Relaxed point defects in Sb3Se8Ga8 (P-3)

Each is one defect in a periodic cell, named by the atoms that it adds and removes. Nearby atoms may have rearranged, and its site needn't be the most stable one. Unless it was free, the lattice is the bulk crystal's, which may come from another functional.

Se in place of one Ga atom (Ga47Sb18Se49, charge -5), relaxed in r2SCAN+rVV10:
114
Lattice="11.1612 6.4439 0 0 12.8879 0 0 0 21.6737" pbc="T T T"
Sb 2.493 12.708 0.713
Sb 6.211 6.26 0.761
Sb 9.93 12.706 0.849
Sb 9.889 17.006 0.791
Sb 2.437 4.063 0.912
Sb 9.846 8.221 0.865
Sb 2.401 8.392 0.89
Sb 6.182 10.552 0.862
Sb 6.169 14.784 0.864
Se 11.088 8.856 3.819
Se 1.922 11.475 3.78
Se 3.841 2.227 4.005
Se 0.026 8.6 4.333
Se 7.525 8.598 4.325
Se 7.555 15.105 4.329
Se 1.931 5.439 4.355
Se 5.658 5.396 4.355
Se 9.45 5.476 4.419
Se 3.845 8.604 4.374
Se 5.611 11.897 4.358
Se 9.308 11.871 4.397
Ga 0.069 4.195 5.378
Ga 3.771 4.152 5.372
Ga 9.735 7.703 5.433
Ga 0.303 10.919 5.44
Ga 3.591 10.889 5.36
Ga 5.508 14.132 5.364
Ga 7.556 4.364 5.479
Ga 5.7 7.539 5.495
Ga 1.915 7.594 5.471
Ga 7.452 10.728 5.469
Ga 9.368 14.011 5.518
Se 1.465 13.657 6.264
Ga 3.745 4.231 7.83
Ga 3.641 10.843 7.839
Ga 5.551 14.058 7.826
Ga 0.054 4.231 7.851
Ga 7.504 4.334 7.893
Ga 5.644 7.534 7.902
Ga 1.891 7.57 7.893
Ga 9.454 7.679 7.878
Ga 7.448 10.745 7.887
Ga 0.177 10.783 7.887
Ga 9.339 13.996 7.923
Ga 1.791 13.913 8.483
Se 1.91 5.386 9
Se 5.601 5.364 9.047
Se 9.404 5.448 8.964
Se 3.774 8.65 9.029
Se 9.336 11.819 9.033
Se 5.576 11.882 8.981
Se 0.031 8.601 9.116
Se 7.477 8.615 9.097
Se 7.457 15.07 9.073
Se 3.805 2.202 9.235
Se 11.089 8.755 9.398
Se 1.918 11.656 9.425
Se 9.456 7.45 12.237
Se 5.452 7.489 12.421
Se 11.136 17.152 12.545
Se 3.643 4.279 12.558
Se 7.398 4.316 12.557
Se 1.846 7.542 12.587
Se 7.423 10.606 12.639
Se 11.098 10.789 12.625
Se 1.867 13.949 12.571
Se 5.587 13.907 12.628
Se 9.25 13.919 12.635
Se 3.753 10.745 12.667
Ga 5.515 5.422 13.689
Ga 9.276 5.488 13.651
Ga 11.083 8.557 13.657
Ga 1.824 11.79 13.733
Ga 3.715 15.026 13.736
Ga 11.13 15.037 13.739
Ga 1.819 5.401 13.759
Ga 7.495 8.21 13.785
Ga 3.764 8.57 13.791
Ga 9.181 11.749 13.838
Ga 7.406 15.065 13.757
Ga 5.659 11.718 13.881
Ga 5.509 5.469 16.132
Ga 9.161 5.626 16.081
Ga 10.993 8.631 16.107
Ga 6.954 8.996 16.127
Ga 3.638 2.217 16.153
Ga 1.778 5.46 16.186
Ga 3.703 8.603 16.238
Ga 1.795 11.846 16.159
Ga 7.369 15.118 16.182
Ga 11.08 15.148 16.154
Ga 5.625 11.842 16.319
Ga 9.157 11.849 16.293
Se 1.753 1.125 17.277
Se 3.632 4.358 17.321
Se 7.39 4.402 17.287
Se 9.083 7.737 17.276
Se 11.109 10.773 17.336
Se 9.257 14.064 17.339
Se 11.019 17.323 17.282
Se 1.74 7.609 17.372
Se 3.655 10.787 17.376
Se 5.489 14.115 17.384
Se 5.425 7.451 17.511
Se 7.403 11.082 17.788
Sb 8.622 6.155 20.788
Sb 1.225 10.507 20.917
Sb 5.014 12.669 20.877
Sb 1.147 2.007 20.956
Sb 4.92 4.063 21.006
Sb 1.25 6.206 20.979
Sb 4.878 8.444 20.99
Sb 8.715 10.483 21.044
Sb 8.641 14.842 20.96

Se in place of one Ga atom (Ga47Sb18Se49, charge -2, atomic moments summing to 0.6 μB), loosely relaxed in r2SCAN+rVV10:
114
Lattice="11.1612 6.4439 0 0 12.8879 0 0 0 21.6737" pbc="T T T"
Sb 2.55 8.681 0.843
Sb 2.622 12.992 0.848
Sb 10.02 12.994 0.837
Sb 6.315 15.122 0.826
Sb 2.621 4.377 0.861
Sb 6.294 6.539 0.869
Sb 10.021 8.676 0.919
Sb 6.319 10.815 0.859
Sb 10.09 17.239 0.87
Se 1.781 11.404 3.817
Se 3.817 2.221 3.906
Se 0.048 2.088 4.332
Se 7.411 8.552 4.333
Se 11.08 14.937 4.336
Se 1.782 5.317 4.4
Se 5.549 5.322 4.387
Se 9.277 5.38 4.408
Se 3.745 8.504 4.39
Se 9.235 11.715 4.375
Se 5.486 11.812 4.387
Se 7.451 14.981 4.375
Ga 3.661 4.064 5.393
Ga 0.116 10.762 5.394
Ga 3.476 10.785 5.368
Ga 5.359 14.06 5.373
Ga 1.816 7.491 5.49
Ga 5.588 7.451 5.541
Ga 9.347 7.563 5.517
Ga 11.107 10.607 5.536
Ga 7.343 10.686 5.51
Ga 9.275 13.875 5.53
Ga 7.423 17.136 5.512
Se 1.683 13.611 6.226
Ga 3.546 10.763 7.841
Ga 5.422 14.001 7.84
Ga 3.647 4.172 7.864
Ga 1.798 7.498 7.914
Ga 0.041 10.739 7.863
Ga 7.363 10.694 7.937
Ga 9.244 13.92 7.945
Ga 7.398 17.151 7.93
Ga 5.547 7.487 7.952
Ga 9.285 7.548 7.963
Ga 11.087 10.671 7.981
Ga 1.743 1.062 8.491
Se 5.458 11.816 8.988
Se 9.296 18.228 9.047
Se 1.827 5.333 9.071
Se 5.497 5.315 9.077
Se 3.662 8.594 9.064
Se 9.215 11.785 9.139
Se 7.347 14.987 9.076
Se 11.101 15.017 9.101
Se 7.373 8.566 9.166
Se 3.743 2.179 9.324
Se 10.968 8.652 9.4
Se 1.798 11.654 9.357
Se 1.846 1.066 12.542
Se 3.697 4.305 12.532
Se 7.426 4.299 12.505
Se 1.852 7.528 12.522
Se 5.568 7.51 12.526
Se 9.287 7.519 12.545
Se 3.713 10.742 12.523
Se 7.417 10.743 12.522
Se 11.15 10.747 12.525
Se 5.576 13.964 12.534
Se 9.289 13.955 12.522
Se 11.131 17.188 12.538
Ga 3.71 2.154 13.698
Ga 1.838 5.386 13.708
Ga 5.569 5.359 13.702
Ga 9.267 5.371 13.714
Ga 3.716 8.598 13.701
Ga 7.419 8.598 13.701
Ga 11.152 8.603 13.709
Ga 1.845 11.797 13.707
Ga 5.563 11.818 13.712
Ga 9.281 11.805 13.701
Ga 7.439 15.048 13.697
Ga 11.146 15.034 13.698
Ga 0.004 2.155 16.139
Ga 3.71 2.152 16.127
Ga 1.838 5.382 16.139
Ga 5.574 5.358 16.136
Ga 9.274 5.376 16.144
Ga 3.721 8.598 16.134
Ga 7.43 8.596 16.132
Ga 1.852 11.804 16.139
Ga 5.565 11.819 16.142
Ga 9.29 11.801 16.133
Ga 7.446 15.047 16.13
Ga 11.153 15.037 16.127
Se 3.694 4.298 17.311
Se 7.429 4.295 17.343
Se 1.858 7.538 17.312
Se 5.579 7.503 17.312
Se 9.298 7.535 17.312
Se 3.713 10.741 17.336
Se 7.418 10.741 17.321
Se 11.151 10.743 17.335
Se 1.862 13.95 17.317
Se 9.3 13.946 17.307
Se 5.581 13.983 17.303
Se 11.135 17.184 17.313
Sb 5.089 4.401 20.943
Sb 1.381 10.855 20.936
Sb 5.097 12.955 20.94
Sb 8.811 15.156 20.923
Sb 1.324 2.26 20.996
Sb 1.347 6.497 20.951
Sb 8.802 6.509 21.02
Sb 5.056 8.692 20.965
Sb 8.808 10.808 20.974

Se in place of one Sb atom (Ga48Sb17Se49, charge -1), loosely relaxed in r2SCAN+rVV10:
114
Lattice="11.1612 6.4439 0 0 12.8879 0 0 0 21.6737" pbc="T T T"
Sb 10.012 8.484 0.687
Sb 2.479 4.142 0.816
Sb 6.242 6.401 0.808
Sb 6.169 10.695 0.773
Sb 9.993 17.077 0.837
Sb 2.409 8.52 0.884
Sb 9.919 12.806 0.855
Sb 6.116 14.898 0.868
Se 0.023 2.164 4.406
Se 3.725 2.158 4.386
Se 1.86 5.394 4.403
Se 5.576 5.368 4.416
Se 9.295 5.404 4.403
Se 0.007 8.6 4.374
Se 3.752 8.606 4.415
Se 7.452 8.606 4.379
Se 1.872 11.828 4.359
Se 5.586 11.845 4.414
Se 9.296 11.807 4.431
Se 7.471 15.048 4.411
Ga 0.012 10.756 5.541
Ga 0.014 4.306 5.59
Ga 3.713 4.297 5.579
Ga 7.45 4.308 5.585
Ga 1.869 7.542 5.569
Ga 5.609 7.526 5.58
Ga 9.31 7.549 5.577
Ga 7.433 10.738 5.589
Ga 3.721 10.765 5.572
Ga 1.877 13.962 5.572
Ga 5.59 13.992 5.578
Ga 9.325 13.97 5.583
Ga 0.009 4.308 8.017
Ga 3.714 4.297 8.01
Ga 7.446 4.303 8.012
Ga 1.865 7.54 8.001
Ga 5.605 7.522 8.01
Ga 9.305 7.543 8.009
Ga 0.002 10.746 7.979
Ga 7.432 10.741 8.017
Ga 3.725 10.752 8.003
Ga 1.875 13.961 8.005
Ga 5.588 13.984 8.009
Ga 9.318 13.967 8.011
Se 0.017 2.156 9.185
Se 3.724 2.155 9.198
Se 1.865 5.395 9.189
Se 5.579 5.371 9.185
Se 9.311 5.385 9.172
Se 0.008 8.612 9.189
Se 3.737 8.601 9.175
Se 7.448 8.601 9.21
Se 1.855 11.811 9.18
Se 5.577 11.834 9.188
Se 9.299 11.817 9.188
Se 7.457 15.042 9.19
Se 1.855 1.072 12.498
Se 3.702 4.32 12.498
Se 7.432 4.313 12.483
Se 1.864 7.549 12.52
Se 5.57 7.524 12.516
Se 9.301 7.543 12.497
Se 3.714 10.75 12.491
Se 7.42 10.758 12.507
Se 11.157 10.758 12.49
Se 5.582 13.98 12.504
Se 9.309 13.969 12.504
Se 11.146 17.197 12.514
Ga 0.003 2.171 13.676
Ga 3.709 2.167 13.664
Ga 1.843 5.392 13.688
Ga 5.574 5.369 13.685
Ga 9.279 5.395 13.676
Ga 3.724 8.62 13.705
Ga 7.436 8.604 13.679
Ga 1.858 11.813 13.686
Ga 5.558 11.832 13.689
Ga 9.292 11.818 13.682
Ga 7.45 15.057 13.673
Ga 11.156 15.051 13.701
Ga 0.003 2.18 16.107
Ga 3.707 2.179 16.087
Ga 1.843 5.4 16.121
Ga 5.576 5.374 16.12
Ga 9.278 5.405 16.106
Ga 3.721 8.621 16.14
Ga 7.438 8.612 16.109
Ga 1.86 11.821 16.119
Ga 5.557 11.834 16.122
Ga 9.291 11.828 16.114
Ga 7.455 15.066 16.103
Ga 11.154 15.051 16.133
Se 1.862 1.088 17.266
Se 3.699 4.315 17.288
Se 7.438 4.313 17.305
Se 1.862 7.546 17.308
Se 5.59 7.523 17.289
Se 9.306 7.554 17.287
Se 3.714 10.763 17.33
Se 7.419 10.759 17.286
Se 11.149 10.764 17.301
Se 5.578 14.008 17.254
Se 9.294 13.969 17.296
Se 11.132 17.219 17.277
Sb 1.204 2.351 20.67
Sb 5.255 12.868 20.743
Sb 1.056 10.269 20.767
Sb 8.719 6.308 20.914
Sb 8.686 10.671 20.949
Sb 4.992 4.216 20.998
Sb 1.256 6.342 21.028
Sb 4.886 8.531 20.981
Sb 8.612 14.971 21.057
Se 2.483 12.805 21.158
